Relaxed structures from a DFT study of one Na atom on free-standing monolayer 1H-MoS2 with O in place of one S of the upper face

They can include metastable forms and reference structures, such as a clean host or a free molecule. Learned potentials proposed many of the starting structures, and made any amorphous part.

A slab (Mo27NaOS53, net moment 1 μB), relaxed in r2SCAN+rVV10:
82
Lattice="14.2758 8.2421 0 -14.2758 8.2421 0 0 0 17" pbc="T T F"
S -0.001 0.005 6.104
S -1.603 2.747 6.246
S 1.601 2.747 6.246
S -11.097 8.255 6.25
S 11.095 8.255 6.25
S -4.767 2.751 6.29
S 4.766 2.751 6.29
S -9.51 5.492 6.28
S -6.346 5.496 6.299
S -3.177 5.492 6.293
S -0.001 5.503 6.276
S 3.175 5.492 6.292
S 6.344 5.495 6.299
S 9.508 5.492 6.279
S -7.932 8.247 6.298
S -4.761 8.242 6.304
S -1.591 8.239 6.298
S 1.589 8.239 6.298
S 4.759 8.242 6.303
S 7.93 8.246 6.297
S -6.345 10.987 6.3
S -3.168 10.985 6.296
S -0.001 10.978 6.289
S 3.166 10.985 6.296
S 6.343 10.987 6.3
S -1.587 13.722 6.253
S 1.585 13.722 6.253
Mo -1.534 0.886 7.746
Mo 1.532 0.886 7.745
Mo -0.001 14.721 7.736
Mo -0.001 3.646 7.802
Mo -3.167 3.651 7.835
Mo 3.165 3.65 7.834
Mo -11.112 6.425 7.806
Mo -7.938 6.412 7.847
Mo -1.587 6.401 7.844
Mo 1.585 6.401 7.844
Mo 7.936 6.412 7.847
Mo 11.11 6.425 7.806
Mo -9.534 9.162 7.841
Mo 9.532 9.162 7.841
Mo -4.753 11.909 7.847
Mo -1.574 11.907 7.84
Mo 1.573 11.906 7.839
Mo 4.751 11.909 7.846
Mo -6.347 3.663 7.852
Mo 6.345 3.663 7.852
Mo -4.758 6.406 7.855
Mo 4.757 6.406 7.854
Mo -6.348 9.159 7.856
Mo -3.172 9.158 7.856
Mo -0.001 9.153 7.852
Mo 3.171 9.158 7.855
Mo 6.347 9.158 7.856
O -0.001 0.006 8.837
S -1.554 2.683 9.35
S 1.552 2.683 9.349
S -1.553 13.796 9.35
S 1.552 13.795 9.349
S -4.748 2.746 9.397
S 4.746 2.746 9.397
S -9.542 5.511 9.385
S -6.352 5.495 9.406
S -3.165 5.475 9.399
S -0.001 5.464 9.382
S 3.163 5.475 9.399
S 6.35 5.495 9.405
S 9.54 5.511 9.385
S -11.182 8.248 9.358
S -7.949 8.244 9.401
S -4.76 8.241 9.409
S -1.587 8.23 9.404
S 1.585 8.23 9.404
S 4.758 8.241 9.409
S 7.947 8.244 9.401
S 11.18 8.248 9.358
S -6.341 10.994 9.405
S -3.162 11 9.4
S -0.001 10.993 9.399
S 3.16 10.999 9.4
S 6.339 10.994 9.405
Na 0 15.71 10.896

A slab (Mo27NaOS53, net moment 1 μB), relaxed in r2SCAN+rVV10:
82
Lattice="14.2758 8.2421 0 -14.2758 8.2421 0 0 0 17" pbc="T T F"
S -0.003 0.007 6.107
S -1.578 13.736 6.247
S 1.576 13.737 6.248
S -4.769 2.763 6.293
S -1.602 2.763 6.255
S 1.598 2.764 6.256
S 4.767 2.763 6.292
S -9.513 5.502 6.281
S -6.346 5.51 6.302
S -3.181 5.504 6.3
S -0.002 5.515 6.28
S 3.179 5.505 6.298
S 6.343 5.511 6.301
S 9.509 5.502 6.28
S -11.095 8.265 6.253
S -7.934 8.26 6.298
S -4.762 8.253 6.306
S -1.589 8.254 6.299
S 1.586 8.255 6.3
S 4.758 8.254 6.305
S 7.931 8.26 6.297
S 11.092 8.266 6.251
S -6.343 11.001 6.3
S -3.172 11 6.294
S -0.002 10.992 6.288
S 3.169 11.001 6.295
S 6.341 11.002 6.301
Mo -1.534 0.893 7.744
Mo 1.528 0.892 7.744
Mo -0.001 14.723 7.748
Mo -3.175 3.661 7.844
Mo -0.003 3.664 7.808
Mo 3.175 3.663 7.843
Mo -11.123 6.426 7.807
Mo -7.941 6.428 7.848
Mo -1.586 6.417 7.848
Mo 1.584 6.416 7.847
Mo 7.937 6.428 7.847
Mo 11.119 6.427 7.806
Mo -9.531 9.176 7.841
Mo 9.529 9.172 7.84
Mo -4.753 11.922 7.846
Mo -1.579 11.929 7.836
Mo 1.574 11.93 7.837
Mo 4.751 11.923 7.847
Mo -6.349 3.677 7.855
Mo 6.346 3.677 7.854
Mo -4.762 6.421 7.858
Mo 4.758 6.422 7.857
Mo -6.35 9.171 7.857
Mo -3.172 9.173 7.856
Mo -0.002 9.169 7.851
Mo 3.169 9.173 7.855
Mo 6.347 9.172 7.857
O -0.003 0.003 8.839
S -1.554 2.698 9.358
S 1.554 2.701 9.355
S -4.756 2.751 9.401
S 4.754 2.753 9.401
S -9.547 5.52 9.386
S -6.354 5.511 9.408
S -3.17 5.495 9.402
S -0.001 5.48 9.387
S 3.169 5.494 9.402
S 6.352 5.512 9.407
S 9.543 5.52 9.385
S -1.585 8.25 9.406
S -11.179 8.256 9.354
S -7.952 8.259 9.403
S -4.76 8.255 9.411
S 1.582 8.25 9.405
S 4.757 8.255 9.41
S 7.949 8.258 9.403
S 11.176 8.255 9.353
S -6.337 11.008 9.406
S -3.162 11.018 9.4
S -0.003 11.012 9.395
S 3.159 11.018 9.4
S 6.335 11.008 9.407
S -1.545 13.808 9.353
S 1.541 13.809 9.355
Na 0.033 0.782 10.893

A slab (Mo27NaOS53, net moment 1 μB), relaxed in r2SCAN+rVV10:
82
Lattice="14.2758 8.2421 0 -14.2758 8.2421 0 0 0 17" pbc="T T F"
Na 0 14.518 5.878
S -0.001 0.023 7.802
S -1.605 2.748 7.96
S 1.604 2.749 7.96
S -4.769 2.754 7.999
S 4.768 2.754 7.999
S -9.505 5.491 7.992
S -6.344 5.494 8.011
S -3.176 5.491 8.005
S 0 5.497 7.991
S 3.175 5.491 8.005
S 6.343 5.494 8.012
S 9.504 5.492 7.993
S -7.926 8.243 8.007
S -4.761 8.238 8.016
S -1.593 8.232 8.009
S 1.592 8.232 8.009
S 4.76 8.237 8.016
S 7.925 8.242 8.007
S -11.093 8.258 7.958
S 11.091 8.258 7.959
S -6.344 10.986 8.013
S -3.175 10.978 8.005
S -0.001 10.968 7.992
S 3.174 10.977 8.005
S 6.344 10.985 8.012
S -1.596 13.718 7.973
S 1.595 13.718 7.973
Mo 1.536 0.885 9.458
Mo -3.168 3.649 9.546
Mo -0.001 3.641 9.517
Mo 3.167 3.649 9.546
Mo -11.107 6.429 9.517
Mo 11.106 6.429 9.517
Mo 12.738 9.128 9.458
Mo -9.531 9.161 9.544
Mo 9.53 9.161 9.544
Mo -1.575 11.896 9.543
Mo 1.574 11.896 9.543
Mo -0.001 14.732 9.462
Mo -7.936 6.41 9.558
Mo -4.757 6.404 9.568
Mo -1.587 6.397 9.557
Mo 1.586 6.397 9.557
Mo 4.756 6.404 9.568
Mo 7.934 6.41 9.559
Mo -0.001 9.149 9.556
Mo -6.347 9.156 9.567
Mo -3.173 9.155 9.565
Mo 3.172 9.154 9.566
Mo 6.346 9.156 9.567
Mo -7.931 11.904 9.564
Mo -4.753 11.908 9.558
Mo 4.751 11.908 9.557
Mo 7.929 11.904 9.564
O -0.001 0.008 10.51
S -4.748 2.74 11.107
S -1.558 2.677 11.064
S 1.557 2.676 11.064
S 4.746 2.74 11.107
S -9.544 5.512 11.098
S -6.352 5.493 11.119
S -3.164 5.472 11.113
S -0.001 5.458 11.097
S 3.163 5.471 11.113
S 6.35 5.493 11.119
S 9.543 5.512 11.098
S -7.951 8.243 11.111
S -4.759 8.239 11.122
S -1.585 8.229 11.114
S 1.583 8.229 11.114
S 4.758 8.239 11.122
S 7.95 8.244 11.112
S -11.177 8.251 11.066
S 11.175 8.251 11.066
S -6.34 10.992 11.117
S -3.158 10.999 11.111
S 0 10.993 11.105
S 3.158 10.999 11.111
S 6.339 10.992 11.117
S -1.546 13.792 11.053
S 1.545 13.792 11.053

A slab (Mo27NaOS53, net moment 1 μB), relaxed in r2SCAN+rVV10:
82
Lattice="14.2758 8.2421 0 -14.2758 8.2421 0 0 0 17" pbc="T T F"
Na -0.01 1.989 5.877
S 0.001 16.465 7.802
S -1.616 2.748 7.974
S 1.613 2.745 7.97
S -6.352 5.499 8.012
S -3.185 5.5 8.004
S -0.001 5.505 7.991
S 3.181 5.501 8.006
S 6.349 5.496 8.014
S -11.097 8.248 7.96
S -7.932 8.243 8.008
S -4.762 8.244 8.018
S -1.592 8.242 8.012
S 1.589 8.239 8.012
S 4.762 8.242 8.018
S 7.93 8.245 8.009
S 11.096 8.247 7.966
S -9.5 10.993 8.001
S -6.342 10.988 8.014
S -3.172 10.983 8.008
S 0.001 10.974 7.999
S 3.17 10.983 8.006
S 6.339 10.985 8.013
S 9.497 10.994 7.999
S -4.762 13.731 7.994
S -1.583 13.716 7.962
S 1.58 13.713 7.961
S 4.763 13.73 7.993
Mo 0.003 3.649 9.519
Mo -3.186 3.658 9.543
Mo 3.177 3.655 9.544
Mo -12.747 9.112 9.46
Mo 12.75 9.11 9.464
Mo -9.535 9.157 9.546
Mo 9.531 9.163 9.548
Mo -1.575 11.911 9.547
Mo 1.577 11.909 9.546
Mo -3.154 14.656 9.52
Mo -0.001 14.706 9.458
Mo 3.154 14.658 9.518
Mo -7.943 6.413 9.56
Mo -4.763 6.409 9.567
Mo -1.591 6.401 9.556
Mo 1.586 6.402 9.557
Mo 4.761 6.408 9.568
Mo 7.942 6.412 9.561
Mo -6.351 9.159 9.569
Mo -3.173 9.159 9.569
Mo 0 9.153 9.563
Mo 3.171 9.158 9.569
Mo 6.348 9.157 9.569
Mo -7.927 11.905 9.565
Mo -4.752 11.909 9.561
Mo 4.749 11.907 9.56
Mo 7.924 11.905 9.563
O 0.004 16.472 10.514
S -4.751 2.744 11.109
S -1.563 2.68 11.055
S 1.558 2.675 11.058
S 4.749 2.74 11.107
S -6.358 5.497 11.118
S -3.172 5.476 11.112
S -0.001 5.462 11.096
S 3.167 5.476 11.112
S 6.354 5.495 11.119
S -11.183 8.244 11.066
S -7.957 8.243 11.113
S -4.761 8.243 11.123
S -1.587 8.233 11.117
S 1.584 8.231 11.118
S 4.761 8.241 11.123
S 7.953 8.246 11.114
S 11.178 8.245 11.065
S -6.341 10.994 11.12
S -3.159 11.002 11.114
S 0.002 10.998 11.108
S 3.157 11.003 11.114
S 6.337 10.993 11.119
S -4.726 13.752 11.101
S -1.541 13.792 11.066
S 1.54 13.789 11.063
S 4.727 13.751 11.099
